Relaxed structures from a DFT study of the asymmetric 35.4° grain boundary (1 -4 1)/(-11 -4 5) (Σ27) in fluorite AuAl2

They can include metastable forms and reference structures, such as a clean host or a free molecule. Learned potentials proposed many of the starting structures, and made any amorphous part.

A form of the boundary (264 Al and 132 Au atoms), relaxed in r2SCAN:
396
Lattice="12.7536 0 -0.0051 4.2512 18.0363 -0.0083 4.0398 4.5263 31.5541" pbc="T T T"
Au 0 0 0
Au 4.214 0.007 0.005
Al 10.686 13.509 0.035
Au 12.778 18.018 -0.002
Al 6.44 13.544 0.084
Al 14.961 13.518 0.071
Al 4.229 6.529 0.648
Al 8.466 6.515 0.686
Al 12.702 6.536 0.674
Au 10.642 11.011 0.747
Au 14.92 11.016 0.745
Au 6.444 11.037 0.751
Al 4.308 15.534 0.762
Al 8.526 15.547 0.764
Al 12.816 15.519 0.766
Au 12.669 4.018 1.346
Au 4.151 4.009 1.356
Au 8.456 3.976 1.354
Al 6.416 8.521 1.397
Al 10.594 8.499 1.411
Al 14.855 8.505 1.4
Al 6.362 17.539 1.424
Al 10.626 17.453 1.353
Al 14.901 17.494 1.418
Al 4.151 1.52 2.102
Al 8.487 1.484 2.094
Al 12.714 1.527 2.078
Al 8.546 10.538 2.217
Al 12.779 10.521 2.155
Al 4.312 10.564 2.157
Au 6.435 15.049 2.215
Au 10.648 14.97 2.157
Au 14.967 15.001 2.206
Al 6.303 3.398 2.685
Al 2.023 3.542 2.79
Al 10.57 3.48 2.779
Au 4.282 8.041 2.785
Au 12.701 8.022 2.845
Au 8.505 8.022 2.881
Al 6.533 12.524 2.906
Al 10.662 12.469 2.91
Al 14.973 12.481 2.9
Au 6.304 0.895 3.448
Al 4.081 5.537 3.433
Al 8.399 5.508 3.412
Au 2.027 1.044 3.534
Au 10.647 0.992 3.51
Al 12.572 5.512 3.461
Al 12.792 14.41 3.477
Al 8.554 14.491 3.64
Al 4.334 14.573 3.663
Al 6.36 7.437 4.223
Al 14.897 7.635 4.15
Al 10.618 7.491 4.337
Au 12.797 11.927 4.334
Au 4.449 12.068 4.317
Al 10.61 16.462 4.26
Al 6.376 16.56 4.29
Al 15.013 16.563 4.26
Au 8.61 12.005 4.445
Al 12.731 18.366 4.742
Au 6.203 4.901 4.753
Al 8.439 18.449 4.845
Au 10.502 4.984 4.916
Au 1.903 5.127 4.87
Al 4.489 9.547 4.916
Al 8.597 9.471 5.04
Al 12.721 9.426 5.077
Al 16.956 18.645 5.082
Al 6.133 2.366 5.542
Al 10.595 2.45 5.646
Al 1.809 2.637 5.634
Au 12.839 15.93 5.56
Al 8.35 4.129 5.824
Al 15.064 11.97 5.759
Au 8.489 15.982 5.785
Al 10.741 11.444 5.898
Al 6.473 11.461 5.922
Au 4.399 16.214 5.932
Al 4.098 4.502 6.116
Au 15.083 9.269 6.161
Au 6.564 8.84 6.437
Al 12.769 13.43 6.391
Al 4.671 13.624 6.424
Al 12.559 4.682 6.482
Au 10.614 8.842 6.547
Al 14.989 14.822 6.583
Au 8.419 1.727 6.799
Al 14.547 6.796 6.82
Al 8.577 13.209 6.768
Au 3.902 1.903 6.868
Al 10.679 15.446 6.913
Al 6.29 6.309 6.982
Al 6.705 17.544 6.971
Al 9.687 6.257 7.15
Au 12.54 2.182 7.265
Al 13.694 17.326 7.567
Al 4.413 8.66 7.775
Au 7.772 4.528 8.179
Au 3.956 6.133 8.157
Al 14.768 10.81 8.15
Al 6.264 1.996 8.262
Al 2.649 3.831 8.337
Au 13.264 8.675 8.261
Au 6.389 13.17 8.292
Al 11.073 13.225 8.324
Al 7.922 15.43 8.329
Al 8.37 8.798 8.373
Au 9.846 11.018 8.393
Al 17.068 17.875 8.44
Al 12.036 6.467 8.472
Au 15.512 15.845 8.819
Al 4.841 11.211 8.912
Al 14.059 13.53 8.979
Al 9.134 2.391 9.098
Au 11.976 18.118 9.257
Al 5.533 4.519 9.399
Al 10.648 15.89 9.486
Au 13.326 4.527 9.632
Al 14.667 6.791 9.567
Al 11.188 9.178 9.605
Al 7.035 18.124 9.587
Au 4.183 2.279 9.683
Al 7.707 11.404 9.746
Al 11.949 2.362 9.824
Au 9.798 6.977 9.789
Al 4.232 13.907 9.883
Au 6.182 9.28 9.953
Au 15.505 11.772 10.336
Al 13.406 16.192 10.307
Al 4.803 7.119 10.43
Al 8.449 4.893 10.53
Al 14.041 9.542 10.586
Au 12.019 13.999 10.58
Au 8.44 16.24 10.73
Al 9.844 18.447 10.669
Al 10.549 11.826 10.776
Al 6.979 14.061 10.799
Al 1.991 2.761 10.912
Au 17.657 18.593 10.996
Al 11.264 5.156 11.057
Al 7.653 7.535 11.19
Al 16.247 16.455 11.208
Au 9.891 2.951 11.396
Al 4.098 9.827 11.497
Al 12.691 18.838 11.622
Au 6.249 5.358 11.727
Au 15.421 7.673 11.811
Al 13.375 12.155 11.769
Al 4.878 3.16 11.945
Al 14.033 5.448 12.036
Au 11.919 9.99 11.982
Al 9.846 14.432 11.976
Au 8.386 12.285 12.112
Al 10.509 7.804 12.194
Al 6.334 16.753 12.158
Au 4.912 14.598 12.341
Al 6.951 10.135 12.372
Al 15.561 19.107 12.454
Al 16.204 12.485 12.688
Au 14.122 16.951 12.655
Al 7.683 3.434 12.809
Al 4.074 5.841 13.037
Al 12.697 14.788 12.952
Au 10.537 19.284 13.005
Au 2.691 3.636 13.235
Al 13.309 8.159 13.218
Al 9.136 17.084 13.155
Au 11.919 5.983 13.426
Al 9.795 10.483 13.395
Al 18.339 19.448 13.411
Au 8.367 8.319 13.584
Al 6.288 12.774 13.576
Al 10.544 3.798 13.73
Au 4.847 10.62 13.846
Al 15.532 15.093 13.805
Al 6.969 6.17 14.026
Au 14.086 12.945 14.138
Al 11.968 17.412 14.097
Al 3.405 8.475 14.18
Au 10.552 15.25 14.341
Al 12.644 10.799 14.37
Al 8.377 19.796 14.379
Al 9.108 13.09 14.527
Au 7.002 17.587 14.534
Al 13.325 4.14 14.641
Al 5.596 15.413 14.749
Al 9.788 6.482 14.832
Au 16.22 19.949 14.821
Al 14.801 17.77 15.032
Au 8.383 4.29 15.129
Al 6.247 8.799 15.059
Al 15.494 11.114 15.327
Au 4.809 6.648 15.395
Al 11.218 20.144 15.353
Al 3.401 4.464 15.594
Au 14.036 8.973 15.596
Al 11.954 13.438 15.571
Al 12.613 6.797 15.806
Au 10.516 11.276 15.779
Al 8.419 15.755 15.751
Al 9.078 9.114 15.986
Au 6.996 13.579 15.961
Al 17.631 18.087 15.964
Al 9.814 2.407 16.204
Al 5.538 11.438 16.231
Au 16.223 15.903 16.162
Au 12.649 18.261 16.428
Al 6.231 4.781 16.525
Al 14.785 13.752 16.499
Au 4.812 2.602 16.737
Al 11.244 16.07 16.725
Al 15.436 7.139 16.808
Al 7.707 18.411 16.916
Au 14.03 4.964 17.023
Al 11.924 9.461 17.03
Al 12.655 2.756 17.178
Au 10.48 7.301 17.216
Al 8.388 11.753 17.187
Au 6.946 9.607 17.419
Al 17.627 14.077 17.378
Al 9.064 5.139 17.461
Al 14.063 16.381 17.531
Au 16.185 11.932 17.711
Al 5.5 7.458 17.753
Al 10.488 18.753 17.828
Al 14.744 9.777 17.981
Au 12.665 14.232 17.974
Al 2.693 3.103 18.146
Au 9.113 16.568 18.131
Al 11.237 12.068 18.162
Al 7.723 14.392 18.339
Au 18.341 18.916 18.322
Al 11.896 5.468 18.402
Al 16.958 16.71 18.52
Au 10.495 3.267 18.552
Al 8.335 7.763 18.605
Al 13.349 19.117 18.748
Au 6.91 5.601 18.902
Al 4.828 10.066 18.869
Al 5.471 3.444 19.103
Au 16.12 7.953 19.216
Al 14.081 12.416 19.185
Al 14.697 5.798 19.4
Au 12.646 10.266 19.445
Al 10.523 14.747 19.363
Al 6.999 17.103 19.522
Al 11.186 8.119 19.582
Au 9.113 12.561 19.575
Al 16.154 19.391 19.612
Au 5.611 14.878 19.747
Al 7.657 10.396 19.789
Au 14.783 17.193 19.831
Al 8.341 3.713 19.935
Al 16.934 12.724 20.061
Au 11.141 19.601 20.161
Al 4.785 6.096 20.349
Al 13.379 15.016 20.368
Al 9.768 17.395 20.5
Au 3.375 3.959 20.562
Al 19.041 19.79 20.645
Au 12.592 6.311 20.827
Al 14.053 8.491 20.759
Al 10.482 10.725 20.781
Al 11.188 4.105 20.889
Au 9.012 8.552 20.977
Al 6.991 13.009 20.971
Al 12.583 17.658 21.028
Al 16.229 15.432 21.127
Au 5.527 10.779 21.221
Al 7.626 6.359 21.25
Au 14.85 13.271 21.605
Al 16.8 8.644 21.674
Al 9.083 20.189 21.733
Al 13.325 11.148 21.811
Au 11.234 15.574 21.768
Au 7.706 18.024 21.926
Au 16.849 20.273 21.874
Al 13.997 4.427 21.97
Al 9.844 13.373 21.952
Al 6.365 15.76 21.99
Al 10.384 6.661 22.072
Al 15.499 18.032 22.158
Au 9.056 4.433 22.3
Al 11.897 20.16 22.459
Al 6.973 9.021 22.579
Al 16.191 11.34 22.645
Au 5.52 6.707 22.739
Al 3.964 4.676 23.118
Al 8.996 16.084 23.085
Al 13.11 7.121 23.229
Al 9.959 9.326 23.233
Au 11.186 11.533 23.164
Al 12.661 13.754 23.184
Al 18.383 18.72 23.22
Au 14.643 9.381 23.265
Au 7.768 13.877 23.297
Al 14.768 20.555 23.295
Al 6.264 11.741 23.407
Au 17.076 16.418 23.4
Au 13.26 18.024 23.378
Al 16.619 13.892 23.782
Al 7.337 5.226 23.99
Au 8.492 20.369 24.292
Al 11.345 16.294 24.407
Al 14.327 5.007 24.586
Al 10.353 7.105 24.644
Al 14.742 16.243 24.575
Al 6.485 15.755 24.737
Au 17.13 20.648 24.689
Al 12.455 9.343 24.79
Au 12.613 20.824 24.758
Al 6.043 7.729 24.974
Au 10.418 13.709 25.011
Al 16.361 8.928 25.134
Au 14.468 13.711 25.12
Al 8.473 17.87 25.076
Al 8.263 9.121 25.167
Au 5.949 13.282 25.397
Al 16.934 18.05 25.441
Au 16.633 6.337 25.625
Al 14.559 11.091 25.635
Al 10.291 11.107 25.659
Al 12.682 18.422 25.733
Au 12.543 6.569 25.772
Al 5.968 10.581 25.798
Al 19.222 19.915 25.924
Al 10.437 20.102 25.911
Au 8.193 6.621 25.998
Al 14.899 20.185 26.015
Al 4.076 3.906 26.476
Al 8.311 13.125 26.48
Al 12.435 13.08 26.517
Al 16.543 13.005 26.642
Au 10.53 17.567 26.641
Al 12.593 4.102 26.712
Au 19.129 17.424 26.687
Al 8.301 4.186 26.815
Au 14.829 17.65 26.805
Au 12.421 10.546 27.113
Au 16.582 10.483 27.24
Au 8.235 10.624 27.223
Al 10.414 15.06 27.22
Al 6.019 5.988 27.297
Al 14.656 5.991 27.267
Al 10.422 6.089 27.297
Al 14.672 15.115 27.334
Al 6.135 14.916 27.407
Al 16.698 7.978 27.894
Al 12.478 8.06 27.918
Au 19.005 21.508 28.024
Au 10.385 21.559 28.048
Al 8.24 8.141 28.08
Al 8.46 17.039 28.097
Al 12.633 17.043 28.145
Al 16.951 17.014 28.125
Au 14.727 21.656 28.109
Al 10.37 10.082 28.647
Al 14.499 10.028 28.651
Al 6.059 10.07 28.657
Au 8.331 14.53 28.712
Au 12.527 14.53 28.676
Au 16.75 14.51 28.772
Al 19.009 19.009 28.768
Al 10.462 19.071 28.779
Al 14.729 19.153 28.872
Au 14.597 7.502 29.342
Al 12.486 12.013 29.34
Au 6.065 7.55 29.352
Au 10.384 7.581 29.401
Al 8.253 12.031 29.402
Al 16.72 11.987 29.4
Al 8.318 21.024 29.479
Al 16.881 21.031 29.455
Al 12.545 21.068 29.464
Al 14.67 5.013 30.133
Al 6.131 5.057 30.14
Al 10.438 14.052 30.146
Al 10.406 5.098 30.204
Al 6.177 14.046 30.157
Al 14.616 14.03 30.161
Au 8.363 18.533 30.211
Au 16.881 18.542 30.202
Au 12.576 18.575 30.203
Al 8.216 7.032 30.792
Al 12.506 7.004 30.794
Al 16.724 7.018 30.795
Au 6.112 11.536 30.812
Au 10.39 11.54 30.81
Au 14.588 11.514 30.807
Al 8.33 16.015 30.884
Al 12.566 16.036 30.871
Al 16.803 16.022 30.91
Al 6.071 9.033 31.486
Al 10.346 9.043 31.522
Al 14.592 9.007 31.473

A form of the boundary (260 Al and 130 Au atoms), relaxed in r2SCAN:
390
Lattice="12.7536 0 -0.0118 4.2512 18.0363 -0.0021 4.3712 3.668 31.061" pbc="T T T"
Au 0 0 0
Au 8.539 0.022 0.015
Al 6.395 13.493 0.037
Al 10.589 13.508 0.005
Al 14.906 13.555 0.077
Al 4.256 6.507 0.613
Al 12.715 6.5 0.606
Al 8.521 6.533 0.693
Au 10.596 11.012 0.722
Au 14.907 11.041 0.744
Al 8.467 15.498 0.689
Au 6.412 11.019 0.794
Al 4.222 15.534 0.757
Al 12.764 15.545 0.769
Au 4.245 3.997 1.314
Au 12.697 4.006 1.35
Al 6.36 17.458 1.337
Al 10.61 17.46 1.325
Au 8.557 4.039 1.439
Al 2.167 8.513 1.352
Al 6.466 8.497 1.409
Al 10.604 8.493 1.353
Al 14.881 17.549 1.483
Al 4.176 1.502 2.015
Al 8.484 1.526 2.079
Al 12.628 1.528 2.095
Al 12.751 10.53 2.098
Au 10.591 14.985 2.11
Al 8.527 10.52 2.214
Al 4.271 10.568 2.189
Au 6.336 14.975 2.152
Au 14.891 15.063 2.23
Al 2.098 3.437 2.653
Al 6.371 3.427 2.691
Au 12.736 8.002 2.71
Au 4.328 7.998 2.764
Au 8.564 8 2.885
Al 10.64 12.49 2.864
Al 14.946 12.539 2.88
Al 10.638 3.589 2.955
Al 6.427 12.482 2.97
Au 2.021 0.948 3.39
Au 6.32 0.925 3.382
Al 4.237 5.493 3.401
Al 12.669 5.522 3.458
Al 8.488 14.407 3.485
Al 12.727 14.537 3.535
Au 10.52 1.096 3.629
Al 8.613 5.497 3.624
Al 4.231 14.604 3.699
Al 14.886 7.441 4.003
Al 6.428 7.424 4.206
Al 10.703 7.473 4.248
Au 12.795 12 4.236
Al 6.281 16.509 4.206
Al 10.571 16.446 4.259
Au 8.591 11.961 4.423
Au 4.31 12.139 4.442
Al 14.876 16.568 4.358
Au 2.011 4.928 4.737
Al 8.446 18.327 4.654
Au 6.385 4.886 4.8
Al 12.851 9.467 4.845
Al 12.694 0.626 4.934
Al 4.502 9.557 4.851
Al 12.601 18.522 4.863
Al 8.677 9.419 5.088
Au 10.773 5.089 5.247
Al 6.247 2.388 5.488
Al 1.965 2.464 5.483
Al 10.814 11.405 5.744
Al 14.9 11.667 5.727
Al 8.426 15.856 5.679
Au 12.713 16.118 5.675
Al 9.93 2.726 5.789
Al 6.407 11.533 5.863
Au 17.054 16.238 5.874
Al 4.193 4.263 5.965
Au 15.089 9.04 5.97
Al 12.912 13.624 6.23
Au 10.887 8.823 6.387
Au 6.534 8.931 6.378
Al 14.863 6.572 6.636
Al 4.424 13.702 6.632
Au 3.974 1.632 6.713
Al 12.657 3.706 6.652
Al 6.471 6.349 6.908
Al 8.706 12.736 6.936
Au 10.375 14.81 6.872
Al 6.707 17.386 6.862
Au 11.567 1.316 7.204
Al 9.167 5.676 7.176
Au 7.817 3.471 7.366
Al 14.369 17.046 7.403
Al 4.36 8.333 7.534
Al 6.367 1.323 7.939
Al 11.937 6.014 7.915
Au 4.184 5.817 8.007
Au 13.306 8.151 8.056
Al 8.506 8.419 8.123
Al 14.813 10.326 8.051
Al 11.388 12.797 8.141
Al 2.843 3.546 8.204
Au 6.446 12.897 8.17
Al 7.899 15.155 8.193
Au 9.973 10.711 8.264
Al 17.152 17.409 8.35
Al 9.345 1.699 8.523
Au 15.799 15.142 8.455
Al 14.278 13.024 8.586
Al 5.045 10.769 8.688
Au 12.211 17.557 8.805
Al 5.747 4.029 9.016
Au 13.376 4.163 9.273
Al 14.752 6.363 9.333
Al 10.807 15.438 9.276
Al 11.265 8.758 9.386
Au 4.356 1.86 9.478
Au 9.906 6.54 9.505
Al 7.201 17.743 9.479
Al 12.093 1.98 9.62
Al 7.831 11.077 9.554
Al 8.519 4.338 9.778
Au 6.403 8.894 9.758
Al 4.38 13.37 9.759
Al 13.658 15.684 9.95
Al 5.018 6.726 10.231
Au 15.664 11.274 10.154
Al 14.157 9.032 10.387
Au 12.222 13.552 10.377
Al 10.067 18.001 10.362
Al 2.103 2.375 10.629
Al 10.722 11.408 10.623
Au 8.612 15.849 10.563
Al 11.32 4.724 10.729
Al 7.14 13.696 10.662
Au 17.768 18.184 10.771
Au 9.941 2.509 10.939
Al 7.828 7.066 10.941
Al 16.383 16.005 10.915
Al 12.854 18.346 11.226
Au 6.47 4.88 11.342
Al 4.274 9.365 11.276
Au 15.599 7.205 11.575
Al 13.539 11.691 11.561
Al 5.059 2.727 11.694
Al 14.159 4.992 11.729
Au 12.065 9.538 11.769
Al 10.028 14.025 11.76
Al 10.633 7.362 11.906
Au 8.541 11.89 11.92
Al 6.471 16.357 11.967
Au 5.042 14.202 12.138
Al 7.123 9.724 12.153
Al 15.628 18.727 12.169
Al 7.881 3.008 12.445
Au 14.271 16.514 12.356
Al 16.365 12.06 12.479
Al 4.282 5.369 12.736
Al 12.865 14.365 12.726
Au 10.749 18.849 12.708
Al 9.3 16.688 12.944
Au 2.849 3.2 12.957
Al 13.455 7.687 12.957
Au 12.035 5.519 13.111
Al 9.943 10.05 13.155
Al 18.476 19.032 13.163
Al 10.646 3.327 13.347
Au 8.512 7.878 13.328
Al 6.432 12.366 13.361
Au 5.012 10.189 13.607
Al 15.669 14.694 13.586
Al 7.119 5.71 13.688
Al 12.156 17 13.845
Al 3.579 8.025 13.919
Au 14.246 12.518 13.905
Al 12.806 10.361 14.13
Au 10.72 14.85 14.122
Al 8.571 19.383 14.124
Al 13.458 3.698 14.335
Al 9.274 12.69 14.305
Au 7.164 17.201 14.331
Al 9.936 6.037 14.544
Al 5.737 15.032 14.529
Au 16.329 19.537 14.541
Au 8.536 3.856 14.821
Al 6.399 8.346 14.795
Al 14.934 17.347 14.761
Au 4.984 6.183 15.099
Al 15.649 10.674 15.07
Al 11.388 19.704 15.077
Al 3.58 4.002 15.314
Au 14.198 8.509 15.317
Al 12.116 13.02 15.322
Al 12.756 6.342 15.503
Au 10.674 10.854 15.518
Al 8.62 15.362 15.544
Al 9.26 8.685 15.725
Au 7.178 13.195 15.73
Al 17.796 17.703 15.733
Au 16.392 15.521 15.948
Al 9.989 2.001 15.97
Al 5.727 11.03 15.978
Au 12.84 17.849 16.226
Al 6.442 4.357 16.286
Al 14.978 13.358 16.252
Au 5.047 2.167 16.506
Al 15.639 6.672 16.519
Al 11.44 15.667 16.503
Au 14.212 4.503 16.716
Al 12.102 9.014 16.742
Al 7.918 18.007 16.712
Al 12.805 2.321 16.923
Au 10.656 6.854 16.926
Al 8.571 11.343 16.917
Au 7.13 9.186 17.142
Al 17.797 13.679 17.129
Al 9.22 4.704 17.202
Au 16.364 11.516 17.441
Al 14.257 15.995 17.359
Al 5.707 7.01 17.461
Al 14.944 9.338 17.686
Au 12.864 13.827 17.719
Al 10.73 18.377 17.7
Al 2.9 2.672 17.885
Al 11.433 11.654 17.892
Au 9.341 16.186 17.936
Al 12.076 5.016 18.103
Al 7.921 14.018 18.091
Au 18.527 18.504 18.09
Au 10.627 2.855 18.339
Al 8.511 7.339 18.321
Al 17.094 16.335 18.311
Al 5.011 9.645 18.568
Al 13.495 18.697 18.602
Au 7.105 5.19 18.691
Al 5.748 2.977 18.878
Au 16.334 7.503 18.909
Al 14.253 11.981 18.895
Al 14.905 5.347 19.081
Au 12.835 9.814 19.127
Al 10.743 14.342 19.141
Al 11.348 7.68 19.287
Au 9.311 12.166 19.279
Al 7.217 16.712 19.318
Al 16.317 18.978 19.353
Al 7.837 10.013 19.487
Au 5.777 14.499 19.472
Au 14.906 16.824 19.705
Al 8.522 3.359 19.821
Al 17.102 12.339 19.771
Al 4.993 5.699 20.132
Al 13.548 14.639 20.107
Au 11.435 19.195 20.108
Au 3.608 3.52 20.276
Al 10.056 16.98 20.318
Al 14.236 8.008 20.385
Al 10.654 10.296 20.424
Al 19.273 19.329 20.419
Au 12.764 5.855 20.484
Al 11.309 3.703 20.685
Au 9.154 8.153 20.67
Al 7.219 12.672 20.661
Al 16.358 14.978 20.816
Au 5.712 10.431 20.894
Al 7.718 6.02 21.097
Al 16.996 8.334 21.288
Au 14.973 12.811 21.29
Al 12.857 17.366 21.269
Al 9.283 19.725 21.428
Al 13.545 10.627 21.493
Au 11.47 15.164 21.543
Al 14.175 3.961 21.568
Au 17.02 19.844 21.569
Al 10.111 12.946 21.662
Al 6.624 15.342 21.714
Al 10.569 6.266 21.771
Au 8 17.542 21.775
Al 15.629 17.675 22.031
Au 9.165 4.148 22.242
Al 16.331 10.935 22.359
Al 7.098 8.681 22.461
Al 12.031 20.005 22.524
Au 5.577 6.562 22.592
Al 4.224 4.295 22.697
Au 11.403 10.993 22.783
Al 18.533 18.158 22.843
Al 13.477 6.55 22.854
Au 14.93 8.807 22.877
Al 9.988 8.907 22.906
Al 12.87 13.285 22.925
Al 6.563 11.378 22.996
Au 8.07 13.553 22.991
Au 17.192 15.887 23.04
Al 9.439 15.69 23.132
Al 15.009 20.381 23.108
Al 17.016 13.372 23.513
Al 7.007 4.659 23.644
Au 13.559 18.234 23.681
Au 9.809 20.388 23.843
Al 12.209 16.028 23.871
Al 12.67 8.968 24.112
Al 14.905 15.355 24.139
Al 14.669 4.318 24.185
Au 11.001 6.894 24.175
Au 17.402 20.073 24.334
Al 16.952 8.002 24.415
Al 6.514 15.132 24.411
Al 8.719 17.999 24.395
Au 14.842 12.774 24.669
Au 10.489 12.881 24.66
Al 8.464 8.08 24.817
Au 6.287 12.664 25.077
Al 17.183 17.441 25.083
Au 4.322 5.467 25.173
Al 14.969 10.171 25.184
Al 6.476 10.038 25.32
Al 10.563 10.299 25.303
Al 11.446 18.978 25.258
Au 8.663 5.587 25.372
Al 12.95 5.848 25.368
Al 19.411 19.241 25.564
Al 15.129 19.317 25.559
Au 10.603 16.616 25.8
Al 12.699 12.285 25.959
Al 8.682 21.078 26.113
Al 8.775 3.182 26.184
Al 16.874 12.147 26.197
Al 8.525 12.237 26.202
Au 14.991 16.819 26.248
Au 19.365 16.776 26.31
Al 12.93 3.378 26.393
Au 17.066 9.565 26.606
Au 12.785 9.744 26.624
Al 6.5 5.136 26.689
Al 15.095 5.195 26.841
Al 10.805 5.258 26.788
Au 8.582 9.704 26.812
Al 10.674 14.231 26.799
Al 14.948 14.28 26.842
Al 6.49 14.264 27.045
Al 17.145 7.101 27.348
Al 12.763 16.208 27.423
Au 10.856 20.608 27.418
Al 8.649 7.168 27.512
Al 12.888 7.298 27.562
Al 8.707 16.183 27.589
Al 17.139 16.211 27.646
Au 15.056 20.78 27.665
Au 19.355 20.756 27.657
Al 14.949 9.222 28.077
Al 10.738 18.115 28.092
Al 6.43 9.166 28.167
Al 10.736 9.215 28.183
Au 12.812 13.705 28.162
Au 8.64 13.702 28.337
Au 17.048 13.706 28.283
Al 15.005 18.277 28.356
Al 19.278 18.267 28.394
Au 6.485 6.641 28.817
Al 12.849 11.184 28.833
Au 10.785 6.719 28.937
Au 15.04 6.73 28.896
Al 17.105 11.137 28.858
Al 8.626 11.174 28.949
Al 8.748 20.176 28.952
Al 12.892 20.179 28.968
Al 17.2 20.202 29.032
Al 6.495 4.156 29.564
Al 14.91 13.208 29.639
Au 12.819 17.665 29.608
Al 10.766 4.244 29.723
Al 15.016 4.246 29.71
Al 10.772 13.211 29.694
Al 19.209 13.191 29.696
Au 8.679 17.698 29.697
Au 17.131 17.707 29.733
Al 8.612 6.159 30.278
Al 17.154 6.17 30.29
Au 6.469 10.664 30.303
Au 10.78 10.692 30.326
Au 14.964 10.686 30.253
Al 12.909 6.207 30.358
Al 8.661 15.204 30.441
Al 12.855 15.171 30.354
Al 17.12 15.197 30.434
Al 6.47 8.149 30.971
Al 10.787 8.196 31.042
Al 14.981 8.211 31.01
Au 12.837 21.682 31.032
